Relaxed structures from a DFT study of these cases:
- a Ga dangling bond (backed by three N) with added H near the interface of SiO2 on the polar faces of Al0.25Ga0.75N
- a Ga dangling bond (backed by three N) near the interface of SiO2 on the polar faces of Al0.25Ga0.75N

They can include metastable forms and reference structures, such as a clean host or a free molecule. Learned potentials proposed many of the starting structures, and made any amorphous part.

A periodic cell (Al20Ga59H6N75O73Si33, charge +1, net moment 1 μB), relaxed in r2SCAN:
266
Lattice="11.4786 0 0 -0.4415 11.4701 0 0.8757 -0.6175 24.9292" pbc="T T T"
N 8.501 7.153 0.493
N 2.306 8.821 0.452
N 4.631 11.046 0.592
N 9.413 4.136 0.694
N 3.302 5.699 0.731
N 0.169 6.428 0.716
N 5.427 7.915 0.692
N 6.248 4.875 0.756
N 1.888 0.397 0.87
N 10.382 1.113 0.938
N 7.234 1.884 0.876
N 1.042 3.375 0.858
N 10.762 9.545 0.854
N 7.793 10.309 0.855
N 4.141 2.677 0.959
Ga 10.3 7.693 1.236
Ga 4.102 9.283 1.217
Ga 3.752 0.829 1.312
Ga 11.163 4.681 1.346
Ga 8.039 5.386 1.256
Ga 1.929 7.016 1.272
Ga 7.228 8.497 1.306
Al 1.061 10.047 1.284
Ga 6.8 0.065 1.355
Ga 9.023 2.372 1.412
Ga 2.795 3.955 1.431
Al 5.028 6.156 1.381
Al 9.494 10.836 1.444
Al 0.602 1.636 1.462
Ga 5.919 3.15 1.503
N 10.287 7.703 3.223
N 4.12 9.209 3.229
N 1.114 9.966 3.208
N 6.789 0.067 3.311
N 3.738 0.835 3.292
N 0.638 1.624 3.329
N 11.182 4.672 3.297
N 8.048 5.43 3.251
N 5.02 6.201 3.286
N 1.984 6.997 3.268
N 7.174 8.466 3.262
N 9.458 10.776 3.322
N 8.988 2.385 3.361
N 5.922 3.185 3.42
N 2.819 3.978 3.368
Ga 1.962 0.31 3.88
Ga 10.338 1.104 3.936
Ga 4.133 2.633 3.944
Ga 1.044 3.415 3.948
Ga 9.403 4.191 3.927
Al 6.332 4.957 3.92
Al 3.275 5.73 3.907
Ga 0.177 6.464 3.877
Ga 8.527 7.204 3.893
Al 5.44 7.972 3.866
Al 2.397 8.745 3.883
Ga 10.797 9.483 3.866
Ga 7.675 10.253 3.92
Ga 4.587 11.003 3.919
Ga 7.222 1.852 3.969
N 1.953 0.321 5.834
N 6.342 4.952 5.821
N 3.249 5.737 5.816
N 5.438 8.011 5.787
N 2.424 8.725 5.819
N 10.794 9.493 5.825
N 10.337 1.09 5.88
N 7.207 1.815 5.911
N 4.127 2.629 5.89
N 1.009 3.421 5.886
N 9.454 4.192 5.882
N 0.203 6.433 5.868
N 8.541 7.225 5.857
N 7.643 10.285 5.889
N 4.617 10.99 5.893
Ga 2.795 3.938 6.449
Al 11.196 4.671 6.447
Al 1.952 6.97 6.415
Al 6.784 0.063 6.487
Ga 3.716 0.82 6.478
Ga 0.634 1.602 6.48
Ga 8.995 2.373 6.455
Ga 5.911 3.163 6.48
Ga 8.094 5.444 6.514
Ga 5.029 6.23 6.491
Ga 10.316 7.726 6.455
Ga 7.199 8.483 6.507
Al 4.164 9.238 6.451
Ga 1.075 10.014 6.456
Ga 9.45 10.759 6.454
N 11.195 4.639 8.341
N 1.966 6.953 8.326
N 6.788 0.076 8.393
N 3.69 0.861 8.441
N 0.669 1.558 8.438
N 8.992 2.354 8.383
N 5.877 3.199 8.44
N 2.822 3.897 8.396
N 10.296 7.75 8.424
N 4.211 9.212 8.373
N 1.087 10.077 8.441
N 9.468 10.741 8.407
N 8.047 5.423 8.48
N 5.083 6.23 8.49
N 7.174 8.448 8.492
Al 4.129 2.65 8.938
Ga 0.155 6.442 8.881
Ga 2.415 8.757 8.917
Ga 10.328 1.079 8.983
Ga 7.218 1.883 9.018
Ga 1.048 3.371 9.036
Ga 9.418 4.137 9
Ga 3.307 5.659 9.011
Ga 7.688 10.254 9.018
Ga 4.582 11.025 9.027
Al 1.98 0.353 9.068
Al 6.321 4.923 9.114
Ga 8.547 7.202 9.132
Ga 10.806 9.507 9.066
Al 5.454 7.985 9.151
N 4.086 2.708 10.778
N 0.236 6.439 10.792
N 10.314 1.107 10.894
N 9.42 4.077 10.925
N 2.41 8.688 10.865
N 7.727 10.251 10.945
N 2.02 0.397 11.027
N 7.255 1.886 10.977
N 0.995 3.301 11.02
N 3.239 5.702 11.002
N 4.552 11.007 11.022
N 6.279 4.892 11.071
Al 1.937 6.95 11.114
N 8.575 7.15 11.114
N 10.926 9.75 11.109
N 5.394 8.055 11.155
Ga 11.187 4.644 11.439
Ga 6.809 0.08 11.519
Ga 3.833 0.991 11.54
Al 9.013 2.344 11.55
Al 0.563 1.52 11.586
Ga 5.815 3.049 11.573
Ga 9.417 10.849 11.616
Ga 2.778 3.886 11.65
Ga 8.081 5.313 11.652
Ga 7.268 8.503 11.722
Al 4.004 9.314 11.653
Ga 1.292 10.068 11.663
Ga 4.985 6.199 11.804
Ga 10.365 7.319 11.875
H 10.718 8.473 12.874
O 5.04 1.946 13.038
O 10.861 5.678 12.994
O 2.663 9.783 13.124
O 11.706 0.982 13.215
O 9.284 2.135 13.246
H 2.789 3.816 13.175
O 6.937 -0.108 13.29
O 8.363 5.084 13.428
O 7.581 8.893 13.489
O 4.976 6.072 13.633
O 9.088 11.049 13.753
Si 10.28 1.11 13.976
Si 7.5 10.393 14.064
Si 9.767 5.325 14.159
O 3.215 7.701 14.602
Si 5.158 2.256 14.652
Si 2.978 9.289 14.703
O 6.287 3.438 14.777
O 4.386 10.024 14.926
O 10.285 4.102 15.036
Si 4.106 6.376 14.957
O 9.804 6.674 15.068
O 3.686 2.687 15.16
O 2.981 5.223 15.212
O 10.572 1.539 15.503
O 5.599 1.007 15.561
O 6.91 10.474 15.575
O 1.148 3.253 15.659
Si 2.679 3.755 15.831
O 1.858 9.569 15.831
O 7.611 5.66 15.898
Si 5.361 10.909 15.871
Si 11.055 3.037 15.964
Si 7.02 4.124 16.058
O 4.975 6.613 16.343
Si 8.77 6.774 16.297
O 8.523 8.367 16.561
O 10.882 9.657 16.635
O 8.122 3.111 16.665
O 5.853 4.296 17.17
Si 0.929 9.408 17.177
O 2.937 3.823 17.399
Si 9.434 9.459 17.366
O 4.878 10.568 17.362
O 10.576 3.225 17.504
O 8.613 10.834 17.618
Si 5.519 5.803 17.682
O 9.381 6.245 17.698
O 1.041 7.94 17.9
Si 9.031 3.059 18.025
O 1.386 10.546 18.256
O 6.855 6.338 18.486
O 4.327 5.676 18.749
O 8.871 1.674 18.813
Si 3.082 4.631 18.773
Si 5.366 -0.432 18.913
Si 8.463 0.125 18.946
Si 8.37 5.843 18.912
O 9.841 8.977 18.86
O 8.518 4.23 19.03
O 1.772 5.555 19.001
O 6.889 0.004 19.149
O 4.458 0.904 19.102
Si 1.351 7.094 19.281
Si 1.673 -0.359 19.789
O 3.369 3.446 19.819
O 4.463 9.747 19.798
O 2.083 1.194 19.979
O 2.589 7.844 19.994
Si 3.57 1.866 20.086
Si 9.919 9.895 20.208
O 11.187 10.882 20.239
O 8.867 6.547 20.266
O 11.537 6.958 20.267
O 8.652 10.883 20.26
Si 3.275 9.12 20.718
O 2.161 10.289 20.821
Si 10.145 7.167 21.055
O 9.963 8.755 21.334
O 4.35 1.892 21.496
O 5.797 -0.264 22.081
O 3.648 8.647 22.232
O 10.084 6.462 22.543
Si 5.256 1.152 22.591
O 5.357 4.168 23.241
O 1.564 7.298 23.244
O 6.147 8.624 23.163
O 11.48 4.278 23.288
O 6.457 1.923 23.371
O 10.211 1.902 23.388
O 8.791 4.097 23.394
O 2.76 4.68 23.354
O 7.396 6.234 23.399
O 1.557 0.863 23.503
O 4.679 6.594 23.547
Si 2.712 8.364 23.548
Ga 6.028 10.365 23.522
O 8.216 -0.579 23.572
O 8.728 8.308 23.596
O 10.35 10.328 23.628
O 4.139 0.644 23.733
Ga 7.028 3.703 23.731
Ga 1.202 5.559 23.687
Si 8.955 6.72 23.681
O 2.018 9.847 23.676
Si 10.219 3.447 23.803
Si 6.152 7.222 23.842
Ga 11.291 0.574 23.883
Si 4.211 5.058 23.855
Si 2.729 -0.07 24.036
Si 8.875 9.839 24.009
H 8.074 1.239 24.779
H 1.947 2.746 24.761
H 11.581 9.022 24.761
H 5.109 2.102 24.874

A periodic cell (Al20Ga59H6N75O73Si33, charge +1, net moment 1 μB), relaxed in r2SCAN:
266
Lattice="11.4786 0 0 -0.4415 11.4701 0 0.8757 -0.6175 24.9292" pbc="T T T"
N 2.286 8.836 0.445
N 8.482 7.173 0.487
N 4.611 11.06 0.583
N 9.392 4.154 0.685
N 6.229 4.891 0.748
N 3.282 5.715 0.722
N 0.148 6.444 0.706
N 5.409 7.929 0.685
N 10.742 9.561 0.844
N 7.772 10.321 0.84
N 1.867 0.412 0.864
N 10.361 1.131 0.93
N 7.213 1.901 0.867
N 1.022 3.392 0.85
N 4.12 2.694 0.953
Ga 10.28 7.71 1.228
Ga 4.081 9.298 1.211
Ga 6.78 0.081 1.344
Ga 3.732 0.845 1.303
Ga 11.142 4.697 1.338
Ga 8.019 5.404 1.25
Ga 1.909 7.03 1.265
Ga 7.207 8.512 1.301
Al 1.04 10.063 1.278
Ga 9.001 2.389 1.403
Ga 2.773 3.973 1.426
Al 5.007 6.172 1.374
Al 9.473 10.852 1.432
Al 0.582 1.653 1.456
Ga 5.898 3.166 1.496
N 8.025 5.449 3.244
N 10.264 7.72 3.213
N 4.095 9.226 3.22
N 1.09 9.982 3.2
N 6.764 0.087 3.299
N 3.715 0.853 3.283
N 0.616 1.643 3.323
N 11.16 4.689 3.289
N 4.995 6.218 3.279
N 1.961 7.013 3.259
N 7.15 8.483 3.255
N 9.435 10.793 3.309
N 8.964 2.404 3.351
N 5.898 3.204 3.412
N 2.796 3.997 3.364
Ga 1.939 0.326 3.871
Ga 10.314 1.121 3.924
Ga 4.111 2.651 3.938
Ga 1.02 3.434 3.943
Ga 9.381 4.209 3.92
Al 6.308 4.975 3.914
Al 3.251 5.749 3.905
Ga 0.154 6.482 3.87
Ga 8.505 7.222 3.887
Al 5.413 7.988 3.857
Al 2.371 8.76 3.878
Ga 10.771 9.5 3.857
Ga 7.651 10.273 3.908
Ga 4.562 11.02 3.909
Ga 7.199 1.871 3.96
N 1.928 0.338 5.824
N 6.314 4.973 5.816
N 3.221 5.757 5.815
N 8.515 7.247 5.85
N 5.405 8.028 5.775
N 2.393 8.737 5.814
N 10.764 9.51 5.813
N 10.309 1.108 5.865
N 7.181 1.838 5.902
N 4.104 2.647 5.885
N 0.984 3.442 5.882
N 9.432 4.212 5.876
N 0.176 6.45 5.857
N 7.614 10.31 5.873
N 4.589 11.008 5.884
Ga 8.97 2.393 6.445
Ga 2.773 3.957 6.444
Al 11.173 4.696 6.446
Al 1.916 6.984 6.42
Al 4.132 9.256 6.442
Ga 1.044 10.029 6.447
Ga 9.422 10.777 6.443
Al 6.755 0.087 6.475
Ga 3.69 0.839 6.471
Ga 0.606 1.618 6.462
Ga 5.887 3.185 6.479
Ga 8.069 5.463 6.504
Ga 5.002 6.249 6.49
Ga 10.295 7.743 6.454
Ga 7.165 8.509 6.483
N 11.175 4.663 8.344
N 1.918 6.961 8.339
N 6.753 0.107 8.378
N 3.662 0.883 8.437
N 0.639 1.571 8.417
N 8.968 2.377 8.373
N 5.854 3.224 8.443
N 2.804 3.915 8.39
N 10.272 7.767 8.418
N 4.171 9.232 8.364
N 1.053 10.089 8.424
N 9.433 10.761 8.391
N 8.025 5.442 8.468
N 5.053 6.248 8.495
N 7.123 8.484 8.456
Al 4.109 2.671 8.936
Ga 0.109 6.459 8.933
Ga 2.375 8.769 8.91
Al 1.946 0.36 9.04
Ga 10.3 1.096 8.97
Ga 7.197 1.906 9.015
Ga 1.03 3.379 9.01
Ga 9.399 4.156 8.989
Ga 3.273 5.681 9.017
Ga 7.649 10.282 8.995
Ga 4.555 11.041 9.016
Al 6.307 4.948 9.118
Ga 8.499 7.246 9.085
Al 5.415 8.009 9.142
Ga 10.771 9.533 9.078
N 4.074 2.725 10.785
N 10.292 1.113 10.884
N 9.424 4.099 10.92
N 0.156 6.456 10.894
N 2.356 8.692 10.851
N 7.682 10.292 10.918
N 1.977 0.379 10.995
N 7.251 1.917 10.972
N 0.987 3.298 10.979
N 3.205 5.717 11.015
N 8.504 7.246 11.035
N 4.527 11.024 11.016
N 6.305 4.927 11.09
Al 1.886 6.959 11.149
N 5.334 8.082 11.147
N 10.821 9.57 11.12
Ga 11.188 4.65 11.41
Ga 6.785 0.116 11.518
Ga 3.785 0.988 11.483
Ga 9.416 10.828 11.54
Al 0.543 1.523 11.551
Al 9.012 2.359 11.556
Ga 5.816 3.078 11.58
Ga 2.753 3.892 11.631
Ga 8.14 5.415 11.6
Ga 1.18 10.045 11.602
Ga 7.201 8.552 11.688
Al 3.938 9.339 11.654
Ga 4.973 6.221 11.792
Ga 10.302 7.737 11.765
O 5.085 2.013 13.042
O 2.661 9.775 13.104
O 11.727 0.994 13.191
H 2.682 3.828 13.166
O 6.952 -0.045 13.29
O 9.332 2.177 13.256
O 11.442 5.087 13.325
O 8.777 5.294 13.3
O 7.551 8.933 13.454
O 4.988 6.032 13.621
H 0.664 4.603 13.801
O 9.092 11.068 13.751
Si 10.305 1.106 13.961
Si 7.505 10.429 14.046
Si 10.022 5.275 14.256
Si 5.234 2.305 14.646
O 3.294 7.733 14.591
Si 3.005 9.315 14.678
O 6.42 3.442 14.764
Si 4.149 6.392 14.949
O 4.387 10.096 14.901
O 3.761 2.771 15.149
O 10.177 4.036 15.24
O 2.979 5.278 15.234
O 10.104 6.623 15.152
O 10.644 1.492 15.499
O 5.631 1.054 15.574
O 1.151 3.328 15.605
O 6.919 10.492 15.564
Si 2.713 3.789 15.825
O 7.8 5.615 15.841
O 1.89 9.561 15.82
Si 5.376 10.947 15.862
Si 11.086 2.968 16.032
Si 7.144 4.106 16.063
O 5.052 6.614 16.314
Si 8.947 6.733 16.292
O 8.64 8.321 16.512
O 10.928 9.692 16.645
O 8.171 3.056 16.739
O 5.941 4.312 17.128
Si 0.974 9.419 17.172
O 4.885 10.59 17.349
O 2.94 3.809 17.395
Si 9.481 9.446 17.357
O 10.653 3.095 17.589
O 8.624 10.798 17.626
Si 5.588 5.804 17.654
O 9.477 6.218 17.728
O 1.066 7.953 17.905
Si 9.086 3.004 18.091
O 1.446 10.558 18.242
O 6.93 6.323 18.455
O 4.383 5.666 18.706
Si 3.125 4.638 18.757
O 9.874 8.947 18.849
Si 5.374 -0.43 18.906
O 8.894 1.629 18.885
Si 8.436 5.826 18.919
Si 8.477 0.077 18.967
O 1.823 5.569 18.978
O 4.485 0.918 19.105
O 8.595 4.214 19.062
O 6.902 -0.027 19.155
Si 1.377 7.096 19.28
Si 1.693 -0.343 19.768
O 3.409 3.46 19.808
O 4.458 9.753 19.789
O 2.099 1.212 19.956
O 2.602 7.851 20.007
Si 3.588 1.877 20.079
Si 9.956 9.871 20.194
O 11.195 10.897 20.181
O 8.897 6.549 20.275
O 11.568 6.915 20.265
O 8.659 10.815 20.271
Si 3.276 9.137 20.723
O 2.16 10.305 20.819
Si 10.185 7.154 21.063
O 10.05 8.747 21.329
O 4.341 1.905 21.501
O 5.782 -0.253 22.075
O 3.643 8.673 22.241
Si 5.244 1.161 22.593
O 10.094 6.464 22.555
O 5.342 4.181 23.234
O 1.553 7.31 23.231
O 6.143 8.635 23.154
O 11.471 4.281 23.282
O 2.745 4.696 23.342
O 6.444 1.934 23.372
O 10.19 1.916 23.379
O 8.774 4.11 23.382
O 7.389 6.252 23.392
O 1.541 0.88 23.493
O 4.669 6.606 23.536
Si 2.693 8.381 23.547
Ga 6.011 10.374 23.517
O 8.197 -0.564 23.562
O 8.729 8.327 23.565
O 10.333 10.349 23.618
O 4.124 0.652 23.73
Ga 7.013 3.716 23.727
Ga 1.185 5.572 23.679
Si 8.947 6.74 23.674
O 1.994 9.862 23.669
Si 10.202 3.461 23.795
Si 4.195 5.072 23.847
Si 6.14 7.235 23.834
Ga 11.274 0.593 23.877
Si 2.709 -0.056 24.03
Si 8.859 9.855 23.996
H 8.052 1.257 24.77
H 1.927 2.763 24.754
H 11.564 9.037 24.751
H 5.087 2.122 24.869

A periodic cell (Al20Ga59H6N75O73Si33, charge +2), relaxed in r2SCAN:
266
Lattice="11.4786 0 0 -0.4415 11.4701 0 0.8757 -0.6175 24.9292" pbc="T T T"
N 2.307 8.82 0.444
N 8.502 7.159 0.487
N 4.632 11.047 0.59
N 9.412 4.139 0.692
N 6.25 4.882 0.749
N 3.304 5.699 0.726
N 0.168 6.429 0.707
N 5.427 7.916 0.685
N 10.762 9.545 0.848
N 7.791 10.307 0.846
N 1.892 0.399 0.866
N 10.383 1.114 0.934
N 7.233 1.888 0.87
N 4.139 2.678 0.948
N 1.042 3.379 0.854
Ga 10.299 7.695 1.228
Ga 4.1 9.282 1.213
Ga 3.753 0.83 1.31
Ga 11.164 4.684 1.338
Ga 8.043 5.393 1.255
Ga 1.927 7.018 1.265
Ga 7.227 8.497 1.301
Al 1.06 10.048 1.276
Ga 6.803 0.066 1.35
Ga 9.025 2.374 1.405
Ga 2.793 3.958 1.429
Al 5.027 6.162 1.38
Al 9.494 10.835 1.434
Al 0.605 1.639 1.454
Ga 5.918 3.155 1.494
N 8.045 5.438 3.249
N 10.283 7.71 3.216
N 4.115 9.216 3.223
N 1.11 9.973 3.201
N 6.784 0.076 3.307
N 3.735 0.844 3.288
N 0.635 1.633 3.325
N 11.18 4.68 3.291
N 5.016 6.207 3.283
N 1.981 7.003 3.259
N 7.169 8.472 3.259
N 9.453 10.783 3.314
N 8.985 2.392 3.357
N 5.918 3.194 3.411
N 2.818 3.986 3.366
Ga 1.96 0.314 3.875
Ga 10.336 1.108 3.929
Ga 4.131 2.641 3.944
Ga 1.042 3.423 3.946
Ga 9.403 4.198 3.923
Al 6.328 4.965 3.921
Al 3.271 5.74 3.908
Ga 0.175 6.473 3.872
Ga 8.525 7.212 3.891
Al 5.433 7.978 3.865
Al 2.392 8.751 3.881
Ga 10.795 9.488 3.859
Ga 7.672 10.259 3.914
Ga 4.582 11.007 3.916
Ga 7.219 1.861 3.965
N 1.944 0.336 5.827
N 6.333 4.967 5.822
N 3.239 5.753 5.817
N 5.422 8.022 5.784
N 2.41 8.737 5.816
N 10.783 9.509 5.816
N 10.327 1.106 5.871
N 7.199 1.833 5.908
N 4.122 2.644 5.889
N 1.003 3.439 5.884
N 9.45 4.209 5.88
N 0.193 6.451 5.856
N 8.532 7.242 5.855
N 7.632 10.302 5.88
N 4.605 11.004 5.888
Al 1.936 6.982 6.422
Ga 9.438 10.772 6.45
Al 6.77 0.08 6.484
Ga 3.708 0.836 6.478
Ga 0.626 1.618 6.473
Ga 8.987 2.392 6.456
Ga 5.905 3.181 6.486
Ga 2.792 3.956 6.452
Al 11.194 4.697 6.452
Ga 8.086 5.458 6.513
Ga 5.018 6.244 6.502
Ga 10.312 7.74 6.457
Ga 7.181 8.5 6.496
Al 4.147 9.252 6.454
Ga 1.064 10.028 6.458
N 11.191 4.674 8.346
N 1.934 6.964 8.334
N 6.769 0.103 8.387
N 3.678 0.887 8.438
N 0.655 1.578 8.422
N 8.983 2.383 8.381
N 5.871 3.224 8.446
N 2.815 3.921 8.396
N 10.284 7.778 8.419
N 4.184 9.231 8.374
N 1.072 10.097 8.431
N 9.447 10.767 8.394
N 8.042 5.445 8.474
N 5.066 6.246 8.504
N 7.14 8.481 8.472
Al 4.124 2.672 8.941
Ga 0.132 6.467 8.941
Ga 2.388 8.765 8.93
Ga 10.319 1.1 8.982
Ga 7.213 1.905 9.027
Ga 1.041 3.388 9.031
Ga 9.424 4.164 9.016
Ga 3.281 5.688 9.033
Ga 7.669 10.282 9.013
Ga 4.564 11.042 9.034
Al 1.967 0.37 9.06
Al 6.322 4.948 9.133
Ga 8.523 7.239 9.101
Ga 10.793 9.543 9.09
Al 5.424 8.008 9.159
N 4.079 2.741 10.785
N 10.3 1.123 10.886
N 9.442 4.106 10.931
N 0.147 6.511 10.877
N 2.364 8.697 10.867
N 7.7 10.294 10.931
N 1.996 0.404 11.01
N 7.255 1.919 10.978
N 0.983 3.319 10.984
N 3.2 5.727 11.026
N 4.533 11.03 11.022
N 6.317 4.932 11.097
N 8.534 7.253 11.053
N 10.835 9.596 11.11
Al 1.879 6.969 11.206
N 5.345 8.083 11.155
Ga 6.788 0.117 11.529
Ga 3.809 1.011 11.537
Ga 11.199 4.685 11.523
Al 0.551 1.543 11.573
Al 9.015 2.371 11.573
Ga 5.82 3.086 11.589
Ga 2.75 3.904 11.636
Ga 1.198 10.072 11.623
Ga 9.426 10.843 11.584
Ga 8.145 5.412 11.66
Ga 10.324 7.753 11.728
Ga 7.207 8.55 11.704
Al 3.944 9.347 11.672
Ga 4.975 6.222 11.813
O 5.058 1.959 13.02
O 2.647 9.795 13.107
O 11.71 0.949 13.185
H 2.728 3.783 13.169
O 6.948 -0.057 13.295
O 9.317 2.146 13.26
O 11.391 5.152 13.258
H 10.464 7.88 13.269
O 8.705 5.229 13.363
O 7.533 8.925 13.465
O 4.989 6.009 13.627
O 9.086 11.046 13.74
Si 10.298 1.092 13.977
Si 7.497 10.42 14.062
Si 10.092 5.234 14.197
O 3.266 7.7 14.526
Si 5.191 2.271 14.637
O 6.38 3.401 14.739
Si 2.995 9.283 14.672
Si 4.12 6.367 14.944
O 4.4 10.03 14.881
O 3.714 2.744 15.1
O 10.081 6.575 15.139
O 10.162 4.017 15.237
O 2.967 5.246 15.221
O 10.624 1.469 15.507
O 5.571 1.012 15.559
O 6.906 10.489 15.574
O 1.148 3.245 15.689
Si 2.681 3.764 15.818
O 7.745 5.602 15.837
O 1.898 9.528 15.824
Si 5.349 10.911 15.856
Si 11.068 2.96 16.036
Si 7.109 4.086 16.036
O 5.006 6.618 16.314
Si 8.924 6.686 16.268
O 8.631 8.284 16.492
O 10.928 9.647 16.633
O 8.124 3.03 16.719
O 5.899 4.302 17.094
Si 0.969 9.381 17.168
Si 9.477 9.401 17.339
O 4.838 10.55 17.335
O 2.993 3.792 17.378
O 10.605 3.075 17.589
Si 5.566 5.792 17.639
O 8.629 10.761 17.608
O 9.449 6.182 17.713
O 1.071 7.919 17.903
Si 9.04 2.978 18.072
O 1.436 10.521 18.242
O 6.908 6.306 18.445
Si 3.13 4.615 18.744
O 4.38 5.652 18.715
O 9.868 8.909 18.837
Si 5.355 -0.463 18.887
Si 8.464 0.041 18.938
O 8.847 1.598 18.863
Si 8.409 5.794 18.902
O 1.818 5.532 18.971
O 6.889 -0.089 19.122
O 4.481 0.893 19.096
O 8.543 4.182 19.051
Si 1.372 7.058 19.272
Si 1.675 -0.377 19.763
O 3.399 3.434 19.802
O 4.442 9.736 19.799
O 2.087 1.177 19.948
O 2.592 7.811 20.021
Si 3.57 1.851 20.054
Si 9.939 9.84 20.177
O 11.18 10.864 20.182
O 8.886 6.508 20.266
O 11.562 6.887 20.259
O 8.643 10.786 20.251
Si 3.257 9.107 20.716
O 2.139 10.273 20.824
Si 10.172 7.125 21.04
O 10.023 8.717 21.318
O 4.316 1.866 21.49
O 5.858 -0.241 22.074
O 3.647 8.669 22.244
O 10.101 6.446 22.547
Si 5.237 1.152 22.572
O 5.358 4.153 23.236
O 1.567 7.29 23.236
O 6.143 8.622 23.158
O 6.429 1.95 23.348
O 11.496 4.254 23.287
O 10.199 1.892 23.398
O 8.803 4.095 23.38
O 2.761 4.668 23.353
O 7.404 6.226 23.399
O 1.564 0.873 23.506
O 4.698 6.573 23.526
Si 2.7 8.368 23.545
Ga 6.028 10.356 23.535
O 8.213 -0.575 23.574
O 8.725 8.309 23.575
O 10.351 10.327 23.626
O 4.153 0.597 23.715
Ga 7.046 3.747 23.726
Ga 1.201 5.554 23.672
Si 8.966 6.724 23.67
O 1.988 9.842 23.684
Si 10.225 3.44 23.799
Si 6.159 7.218 23.835
Ga 11.296 0.572 23.869
Si 4.207 5.051 23.855
Si 2.723 -0.079 24.032
Si 8.875 9.838 23.999
H 8.089 1.238 24.774
H 1.947 2.752 24.757
H 11.583 9.021 24.756
H 5.102 2.105 24.864
